Relaxed point defects in CuGa5O8 (F-43m)

Each is one defect in a periodic cell, named by the atoms that it adds and removes. Nearby atoms may have rearranged, and its site needn't be the most stable one. Unless it was free, the lattice is the bulk crystal's, which may come from another functional.

One interstitial Cu atom (Cu9Ga40O64, net moment 0.6 μB), relaxed in r2SCAN with the lattice free:
113
Lattice="8.3552 8.3527 0.0054 -0.0024 -8.3449 8.3808 16.7236 16.6816 -16.7748" pbc="T T T"
Ga 21.982 19.787 -13.68
Ga 17.785 15.637 -13.627
O 19.925 19.853 -13.628
O 21.926 21.84 -13.639
Cu 25.043 20.819 -12.569
Cu 20.949 16.722 -12.543
Ga 13.675 13.574 -11.57
O 17.691 15.736 -11.603
Ga 19.83 19.783 -11.555
O 21.91 19.864 -11.632
O 15.591 13.693 -11.445
O 19.728 17.856 -11.447
Ga 18.817 14.61 -10.506
Ga 22.997 18.775 -10.518
O 11.382 11.35 -9.564
O 13.731 13.677 -9.567
O 15.581 15.548 -9.558
O 17.874 17.842 -9.564
Ga 17.782 11.421 -9.485
Ga 15.672 13.596 -9.491
Ga 22.006 15.639 -9.488
Ga 19.827 17.755 -9.495
O 15.744 11.544 -9.388
O 17.697 13.492 -9.399
O 19.933 15.728 -9.401
O 21.874 17.675 -9.385
Cu 16.726 8.344 -8.349
O 11.566 9.325 -7.439
O 17.676 11.549 -7.443
O 15.74 13.495 -7.437
Ga 17.791 13.593 -7.361
Ga 19.824 15.63 -7.359
O 21.87 15.742 -7.439
Ga 13.593 9.431 -7.33
O 13.66 11.399 -7.267
Ga 15.628 11.466 -7.338
O 19.751 13.675 -7.319
O 17.874 15.547 -7.299
O 15.54 9.519 -7.243
Ga 14.631 6.291 -6.32
Ga 10.453 10.435 -6.302
Ga 18.775 10.44 -6.314
Ga 14.634 14.606 -6.297
O 11.371 7.177 -5.416
Ga 9.371 7.306 -5.382
O 13.664 9.513 -5.373
O 15.54 11.391 -5.383
Ga 19.861 13.531 -5.409
O 17.885 13.677 -5.425
Ga 15.618 9.437 -5.286
Ga 13.593 11.461 -5.289
O 15.734 7.399 -5.179
O 17.669 9.34 -5.176
Cu 12.496 8.297 -4.184
Cu 16.735 12.547 -4.242
O 11.763 5.002 -3.454
O 9.211 7.547 -3.407
O 5.157 3.21 -3.228
Cu 10.825 6.631 -3.168
O 15.731 9.347 -3.232
Ga 3.118 3.098 -3.115
Ga 5.286 5.246 -3.121
Ga 7.316 7.284 -3.132
Ga 15.641 7.305 -3.129
Ga 17.771 9.455 -3.138
O 9.516 3.047 -3.032
O 7.231 5.325 -3.034
O 13.702 7.199 -3.03
O 11.385 9.51 -3.035
Ga 6.263 2.099 -2.098
O 5.358 5.353 -1.165
O 7.228 7.218 -1.171
Ga 9.388 3.066 -1.064
Ga 7.305 5.27 -1.078
Ga 11.033 5.637 -1.134
Ga 13.651 7.318 -1.058
Ga 11.446 9.419 -1.072
O 5.173 0.999 -0.982
O 7.364 3.19 -0.978
O 9.24 5.034 -0.778
O 11.685 7.484 -0.771
Cu 4.221 4.147 -0.074
Cu 12.532 4.199 -0.056
Cu 8.322 0.046 -0.023
O 5.191 -0.962 1.014
O 3.199 1.024 1.015
O 9.322 3.177 1.013
O 7.347 5.164 1.012
Ga 5.255 1.089 1.068
O 7.195 1.165 1.146
O 5.33 3.031 1.141
Ga 7.272 3.106 1.067
O 1.154 -1.142 1.212
Ga 3.124 -0.969 1.187
Ga 9.332 5.239 1.196
O 11.35 5.366 1.159
O 5.331 1.163 3.016
O 7.2 3.03 3.013
Ga 3.107 -3.091 3.142
O 1.157 -3.007 3.089
O 3.025 -1.141 3.088
O 7.356 -0.966 3.149
O 9.324 1.016 3.139
Ga 7.278 1.084 3.099
O 11.561 3.218 3.201
O 13.505 5.155 3.204
O 7.355 1.014 5.136
O 3.215 -3.194 5.172
Ga 9.411 1.1 5.234
O 5.362 -1.151 5.333
O 9.52 3.034 5.34
O 3.009 -5.332 7.219
O 9.496 1.153 7.205
